Relaxed surfaces of Ni2SiZn (Fm-3m)

Miller indices refer to the conventional cell with roughly a = 5.6 Å. A slab's termination, or an adsorbate's site, needn't be the most stable one. Unless it was free, the lattice is the bulk crystal's, which may come from another functional.

A (110) slab (14 Ni, 7 Si and 7 Zn atoms), relaxed in r2SCAN:
28
Lattice="3.9773 0 0 0 5.6247 0 0 0 25.9118" pbc="T T F"
Zn 0 2.812 6.728
Si 0 0 7.007
Ni 1.989 1.339 7.098
Ni 1.989 4.286 7.098
Si 1.989 2.812 8.902
Zn 1.989 0 9.045
Ni 0 1.438 8.981
Ni 0 4.187 8.981
Si 0 0 10.968
Ni 1.989 1.425 10.967
Zn 0 2.812 10.979
Ni 1.989 4.2 10.967
Zn 1.989 0 12.956
Ni 0 1.394 12.956
Si 1.989 2.812 12.956
Ni 0 4.231 12.956
Si 0 0 14.944
Ni 1.989 1.425 14.945
Zn 0 2.812 14.933
Ni 1.989 4.2 14.945
Zn 1.989 0 16.867
Ni 0 1.438 16.93
Ni 0 4.187 16.93
Si 1.989 2.812 17.01
Ni 1.989 1.339 18.814
Ni 1.989 4.286 18.814
Si 0 0 18.905
Zn 0 2.812 19.184

A (331) slab (32 Ni, 16 Si and 16 Zn atoms), relaxed in r2SCAN with the first 26 atoms held:
64
Lattice="7.9546 0 0 1.9886 8.6683 0 0 0 24.3032" pbc="T T F"
Si 3.977 6.387 10.216
Si 7.955 6.387 10.216
Ni 1.989 5.018 10.539
Ni 5.966 5.018 10.539
Zn 3.977 3.65 10.861
Zn 7.955 3.65 10.861
Ni 1.989 2.281 11.184
Ni 5.966 2.281 11.184
Si 3.977 0.912 11.506
Si 7.955 0.912 11.506
Ni 3.977 8.212 11.829
Ni 7.955 8.212 11.829
Zn 1.989 6.843 12.152
Zn 5.966 6.843 12.152
Ni 3.977 5.475 12.474
Ni 7.955 5.475 12.474
Si 1.989 4.106 12.797
Si 5.966 4.106 12.797
Ni 3.977 2.737 13.119
Ni 7.955 2.737 13.119
Zn 1.989 1.369 13.442
Zn 5.966 1.369 13.442
Ni 0 0 13.765
Ni 3.977 0 13.765
Si 3.977 7.3 14.087
Si 7.955 7.3 14.087
Zn 3.982 2.754 7.086
Ni 2.061 1.247 7.519
Ni 5.89 1.236 7.52
Si 7.95 0.02 7.727
Si 5.965 8.603 7.668
Zn 1.994 5.885 7.934
Zn 5.957 5.906 7.958
Ni 3.965 7.371 8.095
Ni 7.962 7.351 8.089
Ni 3.978 4.627 8.659
Ni 7.951 4.676 8.694
Si 1.975 3.275 8.785
Si 5.976 3.27 8.792
Ni 7.953 2.067 8.941
Ni 3.975 1.791 9.319
Zn 1.878 0.486 9.668
Zn 6.07 0.48 9.668
Ni 1.989 7.608 9.893
Ni 5.96 7.75 9.912
Ni 1.994 5.937 14.392
Ni 5.966 6.079 14.41
Zn 4.088 4.533 14.635
Zn 7.85 4.539 14.635
Ni 1.991 3.228 14.984
Ni 5.967 2.952 15.362
Si 3.991 1.744 15.518
Si 7.945 1.749 15.511
Ni 5.97 0.342 15.609
Ni 1.988 0.392 15.644
Ni 3.989 6.316 16.209
Ni 7.947 6.336 16.214
Zn 1.997 7.781 16.345
Zn 5.96 7.802 16.369
Si 5.97 4.999 16.576
Si 1.99 5.084 16.635
Ni 3.905 3.771 16.784
Ni 8.03 3.783 16.783
Zn 1.984 2.264 17.217
